Relaxed structures from a DFT study of a Ge dangling bond (backed by three Ge) near the interface of nitrided GeO2 on Ge(001)

They can include metastable forms and reference structures, such as a clean host or a free molecule. Learned potentials proposed many of the starting structures, and made any amorphous part.

A reaction's end (Ge125H5N8O56, net moment 1 μB), relaxed in HSE06:
194
Lattice="11.3532 0 0 0 11.3532 0 0.4159 -0.037 28.0251" pbc="T T T"
O 5.531 0.034 0.166
O 5.662 5.475 0.219
O 0.134 6.228 0.22
Ge 6.954 6.556 0.814
Ge 4.533 10.044 0.778
Ge 1.197 0.937 0.863
Ge 4.477 4.402 1.008
Ge 1.507 7.082 1.032
Ge 10.661 10.59 0.965
Ge 9.559 3.564 1.067
Ge 7.707 1.926 1.205
Ge 5.894 8.454 2.079
Ge 0.172 2.726 2.221
Ge 2.963 11.264 2.243
Ge 8.803 0.065 2.32
Ge 8.633 5.526 2.256
Ge 0.175 8.687 2.264
Ge 5.816 2.854 2.382
Ge 2.951 5.672 2.388
Ge 10.076 7.1 3.552
Ge 7.326 9.87 3.554
Ge 4.384 1.354 3.659
Ge 1.546 4.17 3.676
Ge 4.445 7.149 3.661
Ge 10.156 1.427 3.817
Ge 7.226 4.264 3.819
Ge 1.623 9.914 3.788
Ge 0.134 5.661 5.02
Ge 5.872 11.281 5.008
Ge 2.98 2.777 5.101
Ge 5.822 5.73 5.142
Ge 3.047 8.495 5.146
Ge 8.687 8.478 5.051
Ge 8.687 2.837 5.168
Ge 0.204 11.342 5.181
Ge 7.261 1.355 6.488
Ge 4.401 4.24 6.493
Ge 10.105 4.283 6.529
Ge 1.59 7.031 6.48
Ge 7.267 7.124 6.536
Ge 4.47 9.926 6.521
Ge 10.108 9.89 6.509
Ge 1.596 1.405 6.585
Ge 5.839 2.804 7.878
Ge 2.996 5.638 7.939
Ge 8.689 5.694 7.926
Ge 0.186 8.464 7.897
Ge 3.038 11.326 7.937
Ge 8.689 11.321 7.925
Ge 0.161 2.848 7.953
Ge 5.854 8.518 7.968
Ge 4.44 1.401 9.33
Ge 7.254 4.249 9.285
Ge 10.122 7.087 9.342
Ge 1.619 9.868 9.323
Ge 10.088 1.413 9.366
Ge 1.589 4.234 9.377
Ge 4.42 7.071 9.368
Ge 7.285 9.93 9.366
Ge 5.858 0.003 10.748
Ge 8.642 2.88 10.748
Ge 0.191 11.289 10.711
Ge 3.023 2.793 10.752
Ge 5.864 5.638 10.751
Ge 0.181 5.681 10.761
Ge 3.013 8.485 10.815
Ge 8.7 8.494 10.75
Ge 1.626 1.319 12.131
Ge 7.197 1.481 12.162
Ge 4.447 4.206 12.161
Ge 10.065 4.321 12.16
Ge 1.579 7.051 12.237
Ge 7.295 7.071 12.167
Ge 4.489 9.926 12.192
Ge 10.132 9.889 12.157
Ge 8.671 0.045 13.427
Ge 11.48 2.773 13.384
Ge 3.051 5.586 13.578
Ge 5.91 8.483 13.6
Ge 3.088 11.33 13.627
Ge 5.777 2.813 13.7
Ge 8.701 5.756 13.68
Ge 11.475 8.454 13.655
Ge 10.075 1.436 14.843
Ge 1.542 4.071 14.815
Ge 7.353 10.021 14.91
Ge 7.308 4.237 15.012
Ge 4.483 7.029 14.98
Ge 1.647 9.869 14.954
Ge 4.385 1.379 15.231
Ge 10.01 7.206 15.274
Ge 11.575 0.057 16.139
Ge 0.355 5.663 16.183
Ge 8.799 2.873 16.344
Ge 2.753 8.111 16.295
Ge 6.036 5.793 16.414
Ge 2.52 2.535 16.492
O 1.697 6.736 16.528
Ge 9.044 9.258 16.518
Ge 5.975 11.291 16.484
O 7.21 7.042 16.951
N 1.242 1.294 17.159
N 10.459 10.298 17.167
H 8.908 5.648 17.501
O 4.948 10.238 17.483
O 11.556 4.673 17.681
H 9.391 5.134 17.746
Ge 7.261 1.62 17.764
O 5.347 5.253 17.949
O 5.721 2.493 18.013
N 2.95 3.596 17.994
O 3.134 8.284 17.998
N 8.071 9.405 18.124
Ge 7.277 7.819 18.537
Ge 4.686 3.768 18.581
Ge 4.489 9.069 18.695
Ge 1.532 0.656 18.825
Ge 1.535 4.441 18.81
Ge 11.082 9.638 18.777
O 1.352 10.265 18.814
O 11.163 7.9 18.882
O 5.671 7.894 19.149
O 3.172 0.974 19.297
N 8.164 1.149 19.336
O 1.83 6.003 19.518
Ge 8.414 10.646 19.495
O 8.23 6.925 19.653
O 8.482 4.054 19.85
O 10.024 10.231 20.045
O 0.388 1.006 20.084
O 0.952 3.624 20.229
Ge 0.458 6.878 20.151
O 4.08 9.73 20.241
O 4.812 3.776 20.326
Ge 3.872 0.033 20.595
Ge 8.422 2.468 20.643
Ge 8.814 5.613 20.599
O 7.218 10.121 20.634
O 5.361 0.878 20.847
O 10.533 5.85 20.771
Ge 11.611 2.354 21.163
Ge 5.366 2.53 21.423
O 1.129 7.829 21.432
O 9.912 2.418 21.577
O 7.073 2.675 21.783
O 2.854 0.113 21.989
O 8.022 5.683 22.16
Ge 7.304 9.995 22.366
O 1.204 2.267 22.644
O 8.21 8.507 22.584
O 4.169 2.588 22.718
Ge 2.765 1.548 22.98
O 5.716 7.334 22.981
H 5.921 10.038 22.968
O 8.335 11.279 23.003
Ge 7.443 7.042 23.087
Ge 1.499 7.433 23.079
O 1.622 5.667 23.297
O 3.054 8.105 23.514
O 11.548 8.285 23.889
Ge 4.475 7.342 24.199
O 2.947 0.918 24.585
O 4.176 5.659 24.576
Ge 8.598 0.032 24.728
Ge 2.517 5.148 24.743
O 7.73 6.857 24.774
O 9.394 1.538 25.122
H 7.177 4.084 25.235
Ge 11.083 9.366 25.172
O 9.415 9.898 25.195
O 0.484 10.949 25.187
O 2.616 3.489 25.272
O 6.975 -0.028 25.437
N 8.111 4.195 25.602
O 10.345 5.884 25.7
O 4.898 8.192 25.672
Ge 2.049 0.037 25.795
Ge 8.606 5.889 25.903
O 1.795 6.259 25.865
O 2.671 9.811 26.14
O 5.025 1.903 26.177
Ge 8.894 2.743 26.317
Ge 3.43 2.562 26.57
Ge 11.618 6.65 26.581
O 11.361 8.387 26.601
Ge 6.36 0.928 26.774
Ge 3.895 8.861 26.953
N 2.244 1.25 27.142
O 10.207 3.383 27.302
N 7.755 1.86 27.421
O 8.336 6.785 27.387
H 10.493 10.274 27.617
O 3.724 3.699 27.865
O 3.093 7.586 27.853

A reaction's end (Ge125H5N8O56, net moment 1 μB), relaxed in HSE06:
194
Lattice="11.3532 0 0 0 11.3532 0 0.4159 -0.037 28.0251" pbc="T T T"
O 5.532 0.034 0.169
O 5.657 5.469 0.211
O 0.133 6.22 0.225
Ge 6.95 6.559 0.784
Ge 4.532 10.045 0.781
Ge 1.196 0.941 0.864
Ge 4.472 4.4 1.004
Ge 1.506 7.08 1.031
Ge 10.661 10.594 0.965
Ge 9.561 3.567 1.072
Ge 7.708 1.93 1.211
Ge 5.895 8.451 2.073
Ge 0.173 2.727 2.225
Ge 8.631 5.536 2.239
Ge 2.962 11.267 2.244
Ge 8.802 0.066 2.32
Ge 0.176 8.69 2.259
Ge 5.812 2.857 2.381
Ge 2.949 5.671 2.387
Ge 10.074 7.104 3.545
Ge 7.323 9.869 3.551
Ge 4.383 1.356 3.66
Ge 1.546 4.172 3.678
Ge 4.443 7.15 3.656
Ge 10.153 1.428 3.818
Ge 7.223 4.275 3.808
Ge 1.62 9.916 3.787
Ge 0.131 5.665 5.017
Ge 8.686 8.48 5.048
Ge 5.87 11.282 5.007
Ge 2.979 2.779 5.102
Ge 5.818 5.733 5.138
Ge 3.045 8.496 5.142
Ge 8.683 2.844 5.162
Ge 0.201 11.343 5.181
Ge 7.258 1.361 6.485
Ge 4.401 4.241 6.494
Ge 10.099 4.289 6.523
Ge 1.589 7.033 6.48
Ge 7.264 7.126 6.53
Ge 4.467 9.925 6.518
Ge 10.103 9.893 6.51
Ge 1.591 1.407 6.583
Ge 5.836 2.804 7.882
Ge 0.157 2.855 7.946
Ge 2.997 5.64 7.94
Ge 8.678 5.694 7.922
Ge 0.181 8.464 7.895
Ge 3.033 11.326 7.932
Ge 8.686 11.328 7.926
Ge 5.854 8.52 7.964
Ge 4.431 1.399 9.328
Ge 7.252 4.247 9.292
Ge 10.109 7.089 9.334
Ge 1.613 9.871 9.321
Ge 10.081 1.429 9.365
Ge 1.585 4.235 9.374
Ge 4.433 7.066 9.368
Ge 7.278 9.936 9.365
Ge 5.849 0.008 10.749
Ge 3.015 2.79 10.749
Ge 0.16 5.676 10.747
Ge 8.694 8.497 10.747
Ge 0.192 11.307 10.703
Ge 8.637 2.884 10.765
Ge 5.871 5.631 10.767
Ge 3.02 8.491 10.801
Ge 1.617 1.328 12.143
Ge 10.106 9.92 12.141
Ge 7.18 1.483 12.174
Ge 4.442 4.189 12.164
Ge 10.066 4.325 12.179
Ge 1.569 7.046 12.198
Ge 7.305 7.074 12.18
Ge 4.484 9.925 12.194
Ge 8.647 0.042 13.443
Ge 11.468 2.77 13.412
Ge 3.007 5.565 13.539
Ge 3.088 -0.016 13.624
Ge 5.897 8.471 13.6
Ge 11.522 8.515 13.584
Ge 5.759 2.809 13.725
Ge 8.712 5.765 13.703
Ge 1.538 4.073 14.838
Ge 10.036 1.434 14.854
Ge 4.419 7.006 14.918
Ge 7.356 9.979 14.923
Ge 7.275 4.261 15.005
Ge 1.651 9.889 14.969
Ge 4.387 1.35 15.252
Ge 9.64 6.829 15.799
Ge 11.555 0.064 16.142
Ge 0.368 5.656 16.23
Ge 8.728 2.856 16.332
Ge 2.769 8.121 16.294
Ge 5.949 5.816 16.385
Ge 2.523 2.529 16.507
O 1.641 6.811 16.519
Ge 9.052 9.224 16.54
Ge 5.983 11.248 16.515
H 8.864 5.915 16.776
O 6.859 7.285 16.865
N 1.229 1.298 17.167
H 9.691 3.653 17.203
N 10.47 10.267 17.163
O 4.968 10.238 17.565
O 11.587 4.697 17.749
Ge 7.243 1.589 17.763
O 5.713 2.481 18.012
N 2.962 3.593 18.008
O 5.352 5.259 17.954
O 3.231 8.197 17.988
N 8.065 9.412 18.134
Ge 7.233 7.833 18.501
Ge 4.698 3.767 18.584
Ge 1.528 0.649 18.828
Ge 4.514 9.039 18.753
Ge 11.098 9.621 18.775
O 1.367 10.256 18.802
Ge 1.564 4.431 18.858
O 11.191 7.886 18.878
O 3.162 0.981 19.309
N 8.186 1.137 19.318
O 8.304 6.722 19.268
O 5.731 7.945 19.338
Ge 8.425 10.641 19.496
O 1.858 5.993 19.573
O 8.514 4.007 19.797
O 10.034 10.209 20.041
O 0.386 0.995 20.09
Ge 0.463 6.867 20.159
O 0.976 3.614 20.274
O 4.826 3.775 20.328
O 4.008 9.718 20.262
Ge 8.807 5.6 20.478
Ge 3.859 0.03 20.601
Ge 8.437 2.448 20.628
O 7.226 10.163 20.648
O 5.355 0.868 20.844
O 10.504 5.874 20.77
Ge 11.616 2.335 21.181
Ge 5.374 2.52 21.419
O 1.108 7.833 21.444
O 9.914 2.401 21.583
O 7.085 2.662 21.765
O 2.853 0.115 22.004
O 7.91 5.736 21.976
Ge 7.317 10.012 22.374
O 8.208 8.506 22.539
O 1.2 2.25 22.669
O 4.179 2.584 22.719
Ge 2.772 1.549 22.993
Ge 7.421 7.044 23.017
O 5.698 7.365 22.971
H 5.941 10.055 22.991
O 8.364 11.276 23.021
Ge 1.491 7.433 23.086
O 1.62 5.667 23.3
O 3.04 8.112 23.528
O 11.538 8.273 23.904
Ge 4.469 7.352 24.198
O 2.958 0.915 24.599
O 4.178 5.666 24.57
Ge 8.611 0.026 24.747
Ge 2.521 5.148 24.741
O 7.753 6.805 24.687
O 9.416 1.526 25.144
H 7.184 4.059 25.222
Ge 11.084 9.358 25.187
O 9.415 9.887 25.216
O 0.486 10.941 25.189
O 2.628 3.486 25.262
O 6.982 -0.025 25.443
N 8.118 4.178 25.587
O 10.346 5.877 25.701
O 4.899 8.194 25.674
Ge 2.048 0.033 25.8
Ge 8.603 5.879 25.869
O 1.795 6.245 25.874
O 5.03 1.905 26.183
O 2.667 9.808 26.151
Ge 8.903 2.738 26.324
Ge 3.431 2.558 26.568
Ge 11.618 6.64 26.584
O 11.364 8.378 26.614
Ge 6.364 0.93 26.779
Ge 3.895 8.859 26.957
N 2.242 1.251 27.144
O 10.212 3.385 27.307
O 8.292 6.798 27.332
N 7.757 1.863 27.427
H 10.493 10.282 27.615
O 3.718 3.698 27.862
O 3.096 7.58 27.852
